Relaxed structures from a DFT study of interstitial O at the 1/2⟨111⟩ screw dislocation in W (Im-3m)

They can include metastable forms and reference structures, such as a clean host or a free molecule. Learned potentials proposed many of the starting structures, and made any amorphous part.

The defect in the dipole's cell (OW693), relaxed in PBEsol with the first 492 atoms held:
694
Lattice="27.0911 -24.573 1.3645 27.0911 24.573 -1.3645 0 0 8.1959" pbc="T T T"
W 27.739 21.22 -1.048
W 14.846 12.286 -0.56
W 38.057 12.286 -0.622
W 18.725 10.058 -0.394
W 34.188 10.056 -0.444
W 18.725 14.513 -0.394
W 34.188 14.516 -0.444
W 18.73 5.598 -0.292
W 22.596 7.825 -0.271
W 30.321 7.82 -0.297
W 26.46 10.053 -0.285
W 22.595 12.285 -0.315
W 30.324 12.285 -0.341
W 26.46 14.517 -0.285
W 22.596 16.746 -0.27
W 30.321 16.75 -0.297
W 26.457 5.587 -0.202
W 26.457 18.983 -0.201
W 30.312 21.222 -0.164
W 18.73 1.13 -0.056
W 9.648 3.382 -0.082
W 22.593 3.359 -0.137
W 26.447 1.117 -0.048
W 26.448 23.455 -0.047
W 9.663 7.834 0.073
W 18.719 -3.354 0.215
W 14.889 -1.138 0.218
W 13.558 5.616 0.33
W 13.552 10.061 0.293
W 4.501 -1.111 0.377
W 50.966 -1.122 0.412
W 36.767 14.515 0.355
W 14.84 -5.6 0.491
W 8.349 1.134 0.536
W 17.436 7.83 0.506
W 17.432 12.285 0.46
W 32.9 12.285 0.502
W 32.897 16.749 0.546
W 4.494 3.365 0.618
W 21.306 10.056 0.584
W 29.036 10.053 0.603
W 25.172 12.285 0.616
W 21.306 14.514 0.584
W 29.035 14.518 0.603
W 13.577 1.143 0.677
W 17.444 3.369 0.681
W 21.307 5.595 0.679
W 29.031 5.586 0.688
W 25.172 7.822 0.658
W 25.172 16.748 0.659
W 29.031 18.985 0.689
W 10.966 -7.831 0.756
W 10.956 -3.378 0.835
W 25.167 3.355 0.781
W 25.166 21.217 0.783
W 21.302 1.125 0.865
W 8.365 5.604 0.854
W 7.092 -5.594 1.009
W 29.011 -3.359 1.044
W 17.446 -1.116 1.026
W 25.157 -1.118 0.955
W 25.147 -18.984 1.107
W 25.147 -5.588 1.108
W 21.292 -3.351 1.072
W 12.257 3.415 1.137
W 12.257 7.837 1.137
W 32.874 -18.973 1.198
W 21.283 -16.751 1.203
W 29.008 -16.746 1.177
W 25.144 -14.517 1.191
W 21.28 -12.286 1.248
W 29.009 -12.286 1.222
W 25.144 -10.054 1.192
W 21.283 -7.821 1.204
W 29.009 -7.825 1.177
W 7.067 -1.116 1.246
W 32.879 -14.514 1.3
W 32.879 -10.059 1.301
W 17.422 -5.593 1.263
W 16.141 10.059 1.327
W 35.477 12.286 1.317
W 17.416 -14.516 1.35
W 17.416 -10.056 1.35
W 13.556 -3.378 1.437
W 3.211 1.126 1.408
W 16.149 5.603 1.419
W 35.476 16.746 1.351
W 13.547 -12.287 1.528
W 36.758 -12.287 1.467
W 13.547 -7.831 1.515
W 20.017 7.828 1.501
W 23.884 10.054 1.53
W 31.611 10.053 1.461
W 20.015 12.285 1.454
W 27.748 12.285 1.518
W 23.884 14.516 1.531
W 31.611 14.518 1.461
W 10.935 1.141 1.594
W 7.069 3.37 1.591
W 23.882 5.591 1.617
W 27.747 7.82 1.56
W 27.747 16.75 1.561
W 23.882 18.98 1.618
W 31.605 18.983 1.552
W 16.163 1.133 1.737
W 20.019 3.365 1.655
W 27.739 3.351 1.683
W 27.739 21.22 1.684
W 9.673 -5.6 1.781
W 23.876 1.121 1.778
W 27.728 -23.452 1.859
W 20.012 -1.111 1.896
W 27.729 -1.121 1.861
W 10.956 5.617 1.943
W 23.865 -21.221 1.955
W 27.721 -18.98 2.021
W 27.722 -5.591 2.021
W 23.865 -3.352 1.955
W 23.857 -16.751 2.078
W 31.587 -16.744 2.137
W 27.72 -14.516 2.108
W 23.856 -12.286 2.12
W 27.72 -10.055 2.108
W 23.857 -7.821 2.079
W 31.587 -7.828 2.138
W 19.999 -5.588 2.088
W 5.793 -3.355 2.058
W 16.145 -3.365 2.138
W 9.624 -1.138 2.056
W 38.057 12.286 2.11
W 19.993 -14.518 2.177
W 31.589 -12.286 2.185
W 19.993 -10.054 2.177
W 1.929 -1.114 2.218
W 14.85 7.834 2.201
W 14.846 12.286 2.172
W 35.463 -14.513 2.311
W 16.127 -12.286 2.321
W 16.128 -7.826 2.288
W 5.783 1.13 2.329
W 52.247 1.117 2.321
W 18.725 10.058 2.338
W 34.188 10.056 2.288
W 18.725 14.513 2.338
W 34.188 14.516 2.288
W 14.865 3.382 2.354
W 18.73 5.598 2.44
W 30.321 7.82 2.435
W 26.46 10.053 2.447
W 22.595 12.285 2.417
W 30.324 12.285 2.391
W 26.46 14.517 2.447
W 30.321 16.75 2.435
W 39.348 -12.287 2.501
W 12.256 -10.059 2.502
W 12.257 -5.603 2.502
W 12.258 -1.144 2.499
W 26.457 5.587 2.53
W 22.596 7.825 2.461
W 22.596 16.746 2.462
W 26.457 18.983 2.531
W 9.648 3.382 2.65
W 22.593 3.359 2.595
W 30.312 21.222 2.568
W 18.73 1.13 2.676
W 26.447 1.117 2.684
W 26.448 23.455 2.685
W 22.584 -1.114 2.787
W 9.663 7.834 2.805
W 26.437 -21.217 2.856
W 8.368 -3.366 2.867
W 18.719 -3.354 2.947
W 26.438 -3.355 2.857
W 22.573 -18.986 2.95
W 30.297 -18.976 2.959
W 26.432 -16.749 2.979
W 22.568 -14.518 3.035
W 26.432 -12.285 3.023
W 22.568 -10.053 3.035
W 26.432 -7.823 2.98
W 22.573 -5.587 2.95
W 14.889 -1.138 2.95
W 13.552 10.061 3.025
W 34.168 -16.743 3.132
W 30.298 -14.515 3.054
W 18.704 -12.286 3.137
W 30.298 -10.057 3.055
W 18.707 -7.823 3.093
W 4.501 -1.111 3.109
W 50.966 -1.122 3.144
W 13.558 5.616 3.062
W 36.767 14.515 3.087
W 34.172 -12.286 3.178
W 14.84 -5.6 3.223
W 17.436 7.83 3.238
W 17.432 12.285 3.192
W 32.9 12.285 3.234
W 38.052 -14.512 3.345
W 14.837 -10.058 3.283
W 8.349 1.134 3.268
W 21.306 10.056 3.316
W 29.036 10.053 3.335
W 25.172 12.285 3.348
W 21.306 14.514 3.316
W 29.035 14.518 3.335
W 32.897 16.749 3.278
W 13.577 1.143 3.409
W 4.494 3.365 3.35
W 17.444 3.369 3.413
W 21.307 5.595 3.411
W 29.031 5.586 3.42
W 25.172 7.822 3.39
W 25.172 16.748 3.391
W 29.031 18.985 3.421
W 10.966 -7.831 3.488
W 25.167 3.355 3.513
W 25.166 21.217 3.515
W 10.956 -3.378 3.567
W 21.302 1.125 3.597
W 8.365 5.604 3.586
W 7.092 -5.594 3.741
W 25.157 -1.118 3.687
W 29.011 -21.213 3.774
W 25.147 -18.984 3.839
W 25.147 -5.588 3.84
W 21.292 -3.351 3.804
W 29.011 -3.359 3.776
W 17.446 -1.116 3.758
W 32.874 -18.973 3.93
W 21.283 -16.751 3.935
W 29.008 -16.746 3.909
W 25.144 -14.517 3.923
W 25.144 -10.054 3.924
W 21.283 -7.821 3.936
W 29.009 -7.825 3.909
W 12.257 3.415 3.869
W 12.257 7.837 3.869
W 32.879 -14.514 4.032
W 21.28 -12.286 3.98
W 29.009 -12.286 3.954
W 32.879 -10.059 4.033
W 17.422 -5.593 3.995
W 7.067 -1.116 3.978
W 35.477 12.286 4.049
W 17.416 -14.516 4.082
W 17.416 -10.056 4.082
W 3.211 1.126 4.14
W 16.141 10.059 4.059
W 35.476 16.746 4.083
W 36.758 -12.287 4.199
W 13.547 -7.831 4.247
W 13.556 -3.378 4.169
W 16.149 5.603 4.151
W 20.017 7.828 4.233
W 31.611 10.053 4.193
W 20.015 12.285 4.186
W 31.611 14.518 4.193
W 13.547 -12.287 4.26
W 10.935 1.141 4.326
W 7.069 3.37 4.323
W 23.882 5.591 4.349
W 27.747 7.82 4.292
W 23.884 10.054 4.262
W 27.748 12.285 4.25
W 23.884 14.516 4.263
W 27.747 16.75 4.293
W 31.605 18.983 4.283
W 20.019 3.365 4.387
W 27.739 3.351 4.415
W 23.882 18.98 4.35
W 27.739 21.22 4.416
W 9.673 -5.6 4.513
W 16.163 1.133 4.469
W 23.876 1.121 4.51
W 27.728 -23.452 4.591
W 20.012 -1.111 4.628
W 27.729 -1.121 4.593
W 23.865 -21.221 4.687
W 23.865 -3.352 4.687
W 10.956 5.617 4.675
W 27.721 -18.98 4.753
W 23.857 -16.751 4.81
W 27.72 -14.516 4.84
W 27.72 -10.055 4.84
W 23.857 -7.821 4.811
W 19.999 -5.588 4.82
W 27.722 -5.591 4.753
W 5.793 -3.355 4.79
W 9.624 -1.138 4.788
W 38.057 12.286 4.842
W 31.587 -16.744 4.869
W 19.993 -14.518 4.909
W 23.856 -12.286 4.852
W 31.589 -12.286 4.917
W 19.993 -10.054 4.909
W 31.587 -7.828 4.87
W 16.145 -3.365 4.87
W 14.85 7.834 4.933
W 14.846 12.286 4.904
W 35.463 -14.513 5.043
W 16.128 -7.827 5.02
W 1.929 -1.114 4.95
W 34.188 10.056 5.02
W 34.188 14.516 5.02
W 16.127 -12.286 5.053
W 5.783 1.13 5.061
W 52.247 1.117 5.053
W 14.865 3.382 5.086
W 18.725 10.058 5.07
W 22.595 12.285 5.149
W 30.324 12.285 5.123
W 18.725 14.513 5.07
W 39.348 -12.287 5.233
W 12.256 -10.059 5.234
W 12.257 -5.603 5.234
W 12.258 -1.144 5.231
W 18.73 5.598 5.172
W 22.596 7.825 5.193
W 30.321 7.82 5.167
W 26.46 10.053 5.179
W 26.46 14.517 5.179
W 22.596 16.746 5.194
W 30.321 16.75 5.167
W 22.593 3.359 5.327
W 26.457 5.587 5.262
W 26.457 18.983 5.263
W 30.312 21.222 5.3
W 18.73 1.13 5.408
W 26.447 1.117 5.416
W 9.648 3.382 5.382
W 26.448 23.455 5.417
W 22.584 -1.114 5.519
W 9.663 7.834 5.537
W 26.437 -21.217 5.588
W 8.368 -3.366 5.599
W 26.438 -3.355 5.589
W 22.573 -18.986 5.682
W 30.297 -18.976 5.691
W 26.432 -16.749 5.711
W 26.432 -7.823 5.712
W 22.573 -5.587 5.682
W 18.719 -3.354 5.679
W 14.889 -1.138 5.682
W 22.568 -14.518 5.767
W 30.298 -14.515 5.786
W 26.432 -12.285 5.755
W 22.568 -10.053 5.767
W 30.298 -10.057 5.786
W 18.707 -7.823 5.825
W 4.501 -1.111 5.841
W 13.558 5.616 5.794
W 13.552 10.061 5.757
W 36.767 14.515 5.819
W 34.168 -16.743 5.864
W 18.704 -12.286 5.869
W 34.172 -12.286 5.91
W 50.966 -1.122 5.876
W 17.432 12.285 5.924
W 14.837 -10.058 6.015
W 14.84 -5.6 5.955
W 8.349 1.134 6
W 17.436 7.83 5.97
W 21.306 10.056 6.048
W 32.9 12.285 5.966
W 21.306 14.514 6.048
W 32.897 16.749 6.01
W 38.052 -14.512 6.077
W 13.577 1.143 6.141
W 4.494 3.365 6.082
W 17.444 3.369 6.145
W 21.307 5.595 6.143
W 25.172 7.822 6.122
W 29.036 10.053 6.067
W 25.172 12.285 6.08
W 29.035 14.518 6.067
W 25.172 16.748 6.123
W 10.966 -7.831 6.22
W 25.167 3.355 6.245
W 29.031 5.586 6.152
W 29.031 18.985 6.153
W 25.166 21.217 6.247
W 10.956 -3.378 6.299
W 21.302 1.125 6.329
W 8.365 5.604 6.318
W 25.157 -1.118 6.419
W 29.011 -21.213 6.506
W 7.092 -5.594 6.473
W 21.292 -3.351 6.536
W 29.011 -3.359 6.508
W 17.446 -1.116 6.49
W 25.147 -18.984 6.571
W 29.008 -16.746 6.641
W 29.009 -7.825 6.641
W 25.147 -5.588 6.572
W 12.257 3.415 6.601
W 12.257 7.837 6.601
W 32.874 -18.973 6.662
W 21.283 -16.751 6.667
W 25.144 -14.517 6.655
W 21.28 -12.286 6.712
W 29.009 -12.286 6.686
W 25.144 -10.054 6.655
W 21.283 -7.821 6.668
W 17.422 -5.593 6.727
W 7.067 -1.116 6.71
W 17.416 -14.516 6.814
W 32.879 -14.514 6.764
W 17.416 -10.056 6.814
W 32.879 -10.059 6.765
W 16.141 10.059 6.791
W 35.477 12.286 6.781
W 35.476 16.746 6.815
W 36.758 -12.287 6.931
W 13.556 -3.378 6.901
W 3.211 1.126 6.872
W 16.149 5.603 6.883
W 31.611 10.053 6.925
W 20.015 12.285 6.918
W 31.611 14.518 6.926
W 13.547 -12.287 6.992
W 13.547 -7.831 6.979
W 20.017 7.828 6.965
W 27.747 7.82 7.024
W 23.884 10.054 6.994
W 27.748 12.285 6.982
W 23.884 14.516 6.995
W 27.747 16.75 7.025
W 31.605 18.983 7.016
W 10.935 1.141 7.058
W 7.069 3.37 7.055
W 20.019 3.365 7.119
W 27.739 3.351 7.147
W 23.882 5.591 7.081
W 23.882 18.98 7.082
W 9.673 -5.6 7.245
W 16.163 1.133 7.201
W 23.876 1.121 7.242
W 27.728 -23.452 7.323
W 27.729 -1.121 7.325
W 23.865 -21.221 7.419
W 23.865 -3.352 7.419
W 20.012 -1.111 7.36
W 10.956 5.617 7.407
W 27.721 -18.98 7.485
W 23.857 -16.751 7.542
W 23.857 -7.821 7.543
W 27.722 -5.591 7.485
W 5.793 -3.355 7.522
W 9.624 -1.138 7.52
W 31.587 -16.744 7.601
W 19.993 -14.518 7.641
W 27.72 -14.516 7.572
W 23.856 -12.286 7.584
W 31.589 -12.286 7.649
W 19.993 -10.054 7.641
W 27.72 -10.055 7.572
W 31.587 -7.828 7.602
W 19.999 -5.588 7.552
W 16.145 -3.365 7.602
W 1.929 -1.114 7.682
W 14.85 7.834 7.665
W 35.463 -14.513 7.775
W 16.127 -12.286 7.785
W 16.128 -7.827 7.752
W 5.783 1.13 7.793
W 52.247 1.117 7.785
W 14.865 3.382 7.819
W 39.348 -12.287 7.966
W 12.256 -10.059 7.966
W 12.257 -5.603 7.966
W 12.258 -1.144 7.963
W 26.437 -21.217 8.32
W 8.368 -3.366 8.331
W 26.438 -3.355 8.321
W 22.584 -1.114 8.251
W 22.573 -18.986 8.414
W 30.297 -18.976 8.423
W 26.432 -16.749 8.443
W 26.432 -7.823 8.444
W 22.573 -5.587 8.414
W 22.568 -14.518 8.499
W 30.298 -14.515 8.518
W 26.432 -12.285 8.487
W 22.568 -10.053 8.499
W 30.298 -10.057 8.519
W 34.168 -16.743 8.596
W 18.704 -12.286 8.601
W 34.172 -12.286 8.642
W 18.707 -7.823 8.557
W 14.837 -10.058 8.748
W 38.052 -14.512 8.809
W 29.011 -21.213 9.238
W 34.17 5.595 -0.3
W 30.307 3.349 -0.145
W 44.519 5.598 -0.123
W 34.148 1.109 -0.042
W 47.114 -3.37 0.243
W 43.243 -1.143 0.189
W 40.643 3.352 0.173
W 40.637 7.831 0.18
W 34.157 -3.373 0.254
W 37.968 -1.174 0.316
O 39.702 -0.188 0.369
W 36.767 10.058 0.371
W 47.109 1.105 0.479
W 36.744 5.61 0.51
W 38.051 -10.064 0.608
W 38.042 -5.619 0.56
W 32.893 7.824 0.565
W 32.875 3.35 0.745
W 43.269 3.383 0.704
W 47.094 5.591 0.708
W 21.309 18.973 0.66
W 41.938 -7.838 0.805
W 41.946 -3.389 0.87
W 29.017 1.112 0.865
W 36.688 1.134 0.859
W 43.218 7.827 0.928
W 45.823 -5.606 1.031
W 32.87 -1.135 1.004
W 32.874 -5.601 1.209
W 49.686 -3.363 1.212
W 45.828 -1.138 1.227
W 39.343 5.604 1.222
W 39.348 10.06 1.154
W 36.737 -3.387 1.302
W 16.14 14.51 1.317
W 36.754 -7.837 1.433
W 49.678 1.111 1.403
W 42.091 1.16 1.375
W 35.471 7.831 1.388
W 45.824 3.354 1.535
W 20.019 16.741 1.488
W 40.641 -10.063 1.648
W 35.436 3.365 1.608
W 31.599 5.588 1.574
W 40.646 -5.617 1.652
W 44.526 -7.836 1.845
W 40.758 -1.184 1.845
W 31.587 1.108 1.779
W 39.279 1.17 1.831
W 41.933 5.607 1.876
W 41.928 10.058 1.928
W 31.583 -3.367 2
W 44.538 -3.377 1.96
W 35.445 -1.139 1.981
W 35.455 -5.609 2.227
W 48.398 -1.132 2.194
W 38.056 7.833 2.17
W 35.464 -10.061 2.309
W 44.563 1.106 2.283
W 39.355 -3.384 2.445
W 48.387 3.349 2.417
W 37.997 3.397 2.41
W 34.17 5.594 2.431
W 39.345 -7.838 2.482
W 30.308 3.349 2.587
W 44.518 5.596 2.611
W 43.239 -5.614 2.724
W 34.155 1.106 2.69
W 30.3 -1.127 2.792
W 43.278 -1.164 2.94
W 40.645 3.38 2.891
W 40.637 7.831 2.912
W 30.297 -5.596 2.964
W 34.16 -3.371 2.985
W 47.115 -3.371 2.974
W 18.707 -16.748 3.089
W 34.168 -7.832 3.135
W 38.035 -1.162 3.075
W 36.767 10.058 3.104
W 47.115 1.106 3.213
W 36.743 5.613 3.241
W 38.051 -10.063 3.34
W 38.047 -5.609 3.287
W 32.893 7.824 3.297
W 43.256 3.369 3.447
W 47.092 5.589 3.441
W 21.308 18.973 3.392
W 41.938 -7.84 3.538
W 32.876 3.35 3.476
W 41.969 -3.413 3.62
W 29.017 1.112 3.596
W 36.712 1.116 3.598
W 32.87 -1.134 3.735
W 43.218 7.827 3.662
W 45.823 -5.605 3.763
W 32.874 -5.601 3.941
W 49.686 -3.363 3.944
W 39.347 10.06 3.886
W 36.742 -3.381 4.032
W 45.834 -1.138 3.962
W 39.338 5.611 3.957
W 16.14 14.51 4.05
W 41.981 1.102 4.052
W 49.677 1.112 4.135
W 35.471 7.83 4.121
W 36.755 -7.837 4.165
W 20.018 16.741 4.22
W 35.439 3.36 4.337
W 45.82 3.351 4.268
W 31.6 5.587 4.307
W 40.641 -10.063 4.379
W 40.646 -5.62 4.38
W 40.674 -1.196 4.485
W 31.587 1.109 4.51
W 39.285 1.141 4.476
W 44.528 -7.837 4.576
W 41.932 5.601 4.605
W 31.584 -3.367 4.731
W 44.543 -3.383 4.694
W 35.44 -1.138 4.706
W 41.928 10.058 4.66
W 48.398 -1.132 4.928
W 38.056 7.831 4.903
W 35.463 -10.061 5.041
W 35.458 -5.606 4.957
W 44.547 1.1 5.01
W 48.385 3.349 5.149
W 37.997 3.395 5.132
W 39.344 -7.839 5.214
W 39.337 -3.408 5.17
W 34.171 5.593 5.162
W 30.307 3.349 5.319
W 44.518 5.593 5.343
W 34.147 1.109 5.42
W 43.244 -5.623 5.458
W 30.299 -1.127 5.523
W 40.632 3.374 5.631
W 40.637 7.832 5.644
W 30.297 -5.596 5.696
W 34.159 -3.371 5.716
W 47.114 -3.372 5.708
W 43.261 -1.153 5.665
W 18.707 -16.749 5.821
W 38.009 -1.157 5.775
W 36.767 10.058 5.836
W 34.168 -7.832 5.867
W 47.109 1.105 5.943
W 38.042 -5.614 6.022
W 36.746 5.605 5.974
W 32.893 7.824 6.029
W 38.052 -10.063 6.072
W 21.309 18.974 6.125
W 32.875 3.35 6.208
W 43.253 3.362 6.173
W 47.092 5.589 6.173
W 41.939 -7.842 6.27
W 41.962 -3.416 6.335
W 29.018 1.112 6.329
W 36.696 1.124 6.32
W 43.217 7.826 6.393
W 45.822 -5.606 6.497
W 32.867 -1.132 6.465
W 39.348 10.06 6.618
W 32.874 -5.601 6.672
W 49.686 -3.363 6.676
W 45.827 -1.14 6.69
W 39.34 5.605 6.688
W 36.737 -3.382 6.761
W 41.967 1.109 6.773
W 16.14 14.51 6.782
W 36.753 -7.837 6.896
W 49.677 1.111 6.867
W 35.471 7.83 6.852
W 45.819 3.35 6.999
W 31.6 5.587 7.038
W 20.018 16.741 6.952
W 40.642 -10.064 7.112
W 40.644 -5.628 7.109
W 40.649 -1.255 7.115
W 39.2 1.195 7.119
W 35.436 3.365 7.067
W 31.585 1.109 7.244
W 44.527 -7.837 7.311
W 41.927 5.599 7.337
W 44.538 -3.376 7.427
W 35.427 -1.141 7.44
W 41.928 10.058 7.392
W 31.583 -3.366 7.463
W 38.055 7.831 7.635
W 35.454 -5.605 7.69
W 48.396 -1.131 7.659
W 44.552 1.1 7.736
W 35.463 -10.061 7.773
W 39.344 -7.842 7.947
W 39.334 -3.443 7.905
W 48.385 3.348 7.88
W 37.997 3.393 7.873
W 43.238 -5.612 8.191
W 30.299 -1.127 8.256
W 30.297 -5.596 8.428
W 18.707 -16.748 8.552
W 34.167 -7.833 8.599

The defect in the perfect supercell (OW216), relaxed in PBEsol with the first 30 atoms held:
217
Lattice="20.6059 0 -0.9107 11.5908 20.0759 0 0 0 8.1959" pbc="T T T"
W 11.591 11.153 0
W 23.182 13.384 0
W 10.303 8.923 0.911
W 6.439 11.153 0.911
W 14.167 11.153 0.911
W 18.03 13.384 0.911
W 25.757 13.384 0.911
W 21.894 15.615 0.911
W 9.015 11.153 1.821
W 20.606 13.384 1.821
W 11.591 11.153 2.732
W 23.182 13.384 2.732
W 10.303 8.923 3.643
W 6.439 11.153 3.643
W 14.167 11.153 3.643
W 18.03 13.384 3.643
W 25.757 13.384 3.643
W 21.894 15.615 3.643
W 9.015 11.153 4.553
W 20.606 13.384 4.553
W 11.591 11.153 5.464
W 23.182 13.384 5.464
W 10.303 8.923 6.375
W 6.439 11.153 6.375
W 14.167 11.153 6.375
W 18.03 13.384 6.375
W 25.757 13.384 6.375
W 21.894 15.615 6.375
W 9.015 11.153 7.285
W 20.606 13.384 7.285
W 3.912 2.221 0.004
W 11.586 2.231 0
W 7.734 4.463 -0.001
W 15.441 4.463 0.004
W 3.871 6.697 0.001
W 11.589 6.694 0
W 19.308 6.735 0.013
W 7.729 8.924 0
W 15.451 8.926 0.001
W 23.186 8.931 -0.001
W 19.317 11.16 0.002
W 7.727 13.381 0
W 15.454 13.383 0.001
W 11.592 15.609 0
W 19.321 15.612 0
W 27.042 15.608 0
W 15.462 17.835 -0.001
W 23.18 17.843 0
W 11.604 20.023 0.014
W 19.327 20.072 0
W 27.033 20.07 0.002
W 19.184 2.192 0.122
W 6.457 2.229 0.914
W 14.154 2.229 0.911
W 2.591 4.46 0.911
W 10.302 4.463 0.911
W 18.02 4.477 0.911
W 6.444 6.695 0.91
W 14.161 6.696 0.911
W 21.907 6.719 0.927
W 18.022 8.937 0.915
W 21.895 11.159 0.912
W 10.303 13.38 0.911
W 14.169 15.61 0.911
W 10.302 17.833 0.913
W 18.036 17.84 0.909
W 25.752 17.838 0.913
W 29.594 20.043 0.93
W 14.179 20.064 0.91
W 21.893 20.073 0.911
W 9.018 2.23 1.821
W 16.701 2.226 1.833
W 5.162 4.462 1.821
W 12.873 4.463 1.822
W 20.605 4.46 1.829
W 9.017 6.694 1.821
W 16.735 6.699 1.824
W 5.155 8.925 1.821
W 12.877 8.925 1.821
W 20.605 8.932 1.825
W 16.74 11.156 1.823
W 24.471 11.156 1.821
W 12.878 13.381 1.821
W 9.014 15.607 1.823
W 16.744 15.61 1.821
W 24.468 15.612 1.822
W 12.885 17.836 1.825
W 20.608 17.843 1.821
W 28.323 17.824 1.824
W 16.754 20.07 1.821
W 24.464 20.071 1.821
W 1.317 2.21 1.855
W 3.875 2.228 2.732
W 11.587 2.231 2.732
W 19.293 2.216 2.735
W 7.731 4.464 2.732
W 15.441 4.465 2.731
W 3.869 6.696 2.733
W 11.589 6.694 2.732
W 19.313 6.702 2.736
W 7.73 8.924 2.732
W 15.45 8.924 2.734
W 23.188 8.93 2.734
W 19.318 11.159 2.734
W 7.726 13.38 2.732
W 15.455 13.383 2.733
W 11.591 15.608 2.733
W 19.32 15.612 2.731
W 27.043 15.609 2.734
W 15.462 17.838 2.73
W 23.179 17.842 2.732
W 11.59 20.064 2.736
W 19.323 20.071 2.732
W 27.031 20.067 2.734
W 10.303 -0.002 3.643
W 6.451 2.231 3.639
W 14.145 2.232 3.643
W 2.588 4.468 3.641
W 10.303 4.462 3.643
W 18.018 4.466 3.641
W 6.444 6.694 3.642
W 14.161 6.696 3.643
W 21.898 6.702 3.641
W 18.028 8.93 3.646
W 21.894 11.158 3.643
W 10.303 13.381 3.643
W 14.168 15.608 3.642
W 10.3 17.834 3.646
W 18.037 17.839 3.64
W 25.75 17.84 3.646
W 29.599 20.047 3.639
W 14.174 20.064 3.638
W 1.291 2.226 4.545
W 16.704 2.224 4.538
W 20.602 4.495 4.521
W 16.753 20.068 4.55
W 9.017 2.23 4.552
W 5.16 4.463 4.551
W 12.872 4.464 4.554
W 9.016 6.694 4.553
W 16.739 6.7 4.551
W 5.156 8.925 4.552
W 12.877 8.924 4.554
W 20.607 8.932 4.552
W 16.74 11.155 4.554
W 24.471 11.157 4.553
W 12.879 13.38 4.553
W 9.014 15.607 4.554
W 16.745 15.61 4.553
W 24.468 15.612 4.554
W 12.882 17.835 4.553
W 20.608 17.842 4.553
W 28.327 17.834 4.556
W 24.462 20.072 4.553
W 3.9 2.226 5.442
W 19.229 2.152 5.359
W 11.586 2.23 5.466
W 7.732 4.463 5.463
W 15.443 4.466 5.464
W 3.871 6.699 5.463
W 11.588 6.694 5.465
W 19.314 6.705 5.463
W 7.729 8.925 5.465
W 15.451 8.926 5.465
W 23.19 8.936 5.459
W 19.318 11.158 5.466
W 7.727 13.38 5.465
W 15.455 13.382 5.465
W 11.592 15.607 5.465
W 19.319 15.612 5.464
W 27.043 15.61 5.465
W 15.464 17.828 5.459
W 23.18 17.842 5.465
W 11.599 20.062 5.466
W 19.324 20.073 5.462
W 27.035 20.068 5.465
W 6.451 2.228 6.374
W 14.154 2.229 6.374
W 2.586 4.473 6.372
W 10.303 4.463 6.374
W 17.992 4.495 6.364
W 6.444 6.695 6.374
W 14.163 6.695 6.374
W 21.91 6.734 6.37
W 18.027 8.932 6.377
W 21.895 11.16 6.374
W 10.303 13.38 6.375
W 14.168 15.608 6.375
W 10.298 17.833 6.373
W 18.037 17.838 6.373
W 25.752 17.84 6.377
W 14.204 20.042 6.361
W 21.894 20.074 6.375
W 29.61 20.059 6.384
O 20.315 2.774 6.852
W 1.472 2.183 7.21
W 9.02 2.23 7.284
W 16.721 2.229 7.279
W 5.162 4.465 7.283
W 12.873 4.463 7.285
W 20.648 4.629 7.347
W 9.017 6.694 7.285
W 16.733 6.7 7.285
W 5.155 8.927 7.285
W 12.876 8.925 7.285
W 20.607 8.941 7.289
W 16.741 11.156 7.285
W 24.472 11.157 7.287
W 12.878 13.38 7.287
W 9.014 15.608 7.288
W 16.745 15.61 7.286
W 24.467 15.612 7.286
W 12.882 17.833 7.286
W 20.609 17.841 7.285
W 28.327 17.834 7.288
W 16.761 20.065 7.282
W 24.463 20.072 7.285
